Relaxed crystal structures

Zr8C2N (C2/m), relaxed in r2SCAN+rVV10:
{"group": "C2/m", "cell": {"a": 10.432, "b": 7.719, "c": 4.956, "beta": 90.71}, "sites": [["Zr", "4i", 0.1752, 0, 0.7428], ["Zr", "4i", 0.3921, 0, 0.248], ["Zr", "8j", 0.1027, 0.2082, 0.2401], ["C", "4i", 0.3886, 0, 0.7454], ["N", "2a", 0, 0, 0]]}

Zr4In2C3 (P-3m1), relaxed in r2SCAN+rVV10:
{"group": "P-3m1", "cell": {"a": 3.358, "c": 15.385}, "sites": [["C", "1a", 0, 0, 0], ["Zr", "2d", "1/3", "2/3", 0.0844], ["C", "2d", "2/3", "1/3", 0.1809], ["Zr", "2c", 0, 0, 0.2538], ["In", "2d", "1/3", "2/3", 0.4175]]}

Zr4C3Bi2 (P-3m1), relaxed in r2SCAN+rVV10:
{"group": "P-3m1", "cell": {"a": 3.376, "c": 16.748}, "sites": [["C", "1a", 0, 0, 0], ["Zr", "2d", "1/3", "2/3", 0.0779], ["C", "2d", "2/3", "1/3", 0.1648], ["Zr", "2c", 0, 0, 0.2339], ["Bi", "2d", "1/3", "2/3", 0.3849]]}

Zr4Pb2C3 (P-3m1), relaxed in r2SCAN+rVV10:
{"group": "P-3m1", "cell": {"a": 3.386, "c": 15.585}, "sites": [["C", "1a", 0, 0, 0], ["Zr", "2d", "1/3", "2/3", 0.0829], ["C", "2d", "2/3", "1/3", 0.1772], ["Zr", "2c", 0, 0, 0.2499], ["Pb", "2d", "1/3", "2/3", 0.4116]]}

Na2Zr6C5 (P-3m1), relaxed in r2SCAN+rVV10:
{"group": "P-3m1", "cell": {"a": 3.344, "c": 22.776}, "sites": [["C", "1a", 0, 0, 0], ["Zr", "2d", "1/3", "2/3", 0.0585], ["C", "2d", "2/3", "1/3", 0.1195], ["Zr", "2c", 0, 0, 0.1751], ["C", "2d", "1/3", "2/3", 0.2409], ["Zr", "2d", "2/3", "1/3", 0.2911], ["Na", "2d", "1/3", "2/3", 0.4272]]}

KZr5N5 (P4/nmm), relaxed in r2SCAN+rVV10:
{"group": "P4/nmm", "origin": 2, "cell": {"a": 4.534, "c": 18.979}, "sites": [["Zr", "2a", 0.75, 0.25, 0], ["N", "2c", 0.25, 0.25, 0.0002], ["Zr", "2c", 0.25, 0.25, 0.1217], ["Zr", "2c", 0.25, 0.25, 0.8789], ["N", "4f", 0.75, 0.25, 0.1208], ["Zr", "4f", 0.75, 0.25, 0.2372], ["N", "2c", 0.25, 0.25, 0.2472], ["N", "2c", 0.25, 0.25, 0.7564], ["K", "2c", 0.25, 0.25, 0.4081]]}

Zr4PbC3Bi (P3m1), relaxed in r2SCAN+rVV10:
{"group": "P3m1", "cell": {"a": 3.364, "c": 16.751}, "sites": [["C", "1a", 0, 0, 0], ["Zr", "1b", "1/3", "2/3", 0.0779], ["C", "1c", "2/3", "1/3", 0.1655], ["Zr", "1a", 0, 0, 0.2341], ["Pb", "1b", "1/3", "2/3", 0.3948], ["Bi", "1c", "2/3", "1/3", 0.6131], ["Zr", "1a", 0, 0, 0.7659], ["C", "1b", "1/3", "2/3", 0.8348], ["Zr", "1c", "2/3", "1/3", 0.9222]]}

Rb2Zr9N9 (P4/nmm), relaxed in r2SCAN+rVV10:
{"group": "P4/nmm", "origin": 2, "cell": {"a": 4.56, "c": 37.042}, "sites": [["Zr", "2a", 0.75, 0.25, 0], ["N", "2c", 0.25, 0.25, 0], ["Zr", "2c", 0.25, 0.25, 0.061], ["Zr", "2c", 0.25, 0.25, 0.9389], ["N", "4f", 0.75, 0.25, 0.0627], ["Zr", "4f", 0.75, 0.25, 0.1247], ["N", "2c", 0.25, 0.25, 0.1225], ["N", "2c", 0.25, 0.25, 0.8775], ["Zr", "2c", 0.25, 0.25, 0.1849], ["Zr", "2c", 0.25, 0.25, 0.8154], ["N", "4f", 0.75, 0.25, 0.1866], ["Zr", "4f", 0.75, 0.25, 0.2446], ["N", "2c", 0.25, 0.25, 0.2495], ["N", "2c", 0.25, 0.25, 0.7521], ["Rb", "2c", 0.25, 0.25, 0.3379], ["Rb", "2c", 0.25, 0.25, 0.5542]]}

Cs2Zr9C9 (P4/nmm), no spin, relaxed in r2SCAN+rVV10:
{"group": "P4/nmm", "origin": 2, "cell": {"a": 4.693, "c": 39.457}, "sites": [["Zr", "2a", 0.75, 0.25, 0], ["C", "2c", 0.25, 0.25, 0], ["Zr", "2c", 0.25, 0.25, 0.0594], ["Zr", "2c", 0.25, 0.25, 0.9407], ["C", "4f", 0.75, 0.25, 0.0599], ["Zr", "4f", 0.75, 0.25, 0.1188], ["C", "2c", 0.25, 0.25, 0.1199], ["C", "2c", 0.25, 0.25, 0.88], ["Zr", "2c", 0.25, 0.25, 0.1781], ["Zr", "2c", 0.25, 0.25, 0.822], ["C", "4f", 0.75, 0.25, 0.18], ["Zr", "4f", 0.75, 0.25, 0.2359], ["C", "2c", 0.25, 0.25, 0.2395], ["C", "2c", 0.25, 0.25, 0.7605], ["Cs", "2c", 0.25, 0.25, 0.3221], ["Cs", "2c", 0.25, 0.25, 0.5583]]}
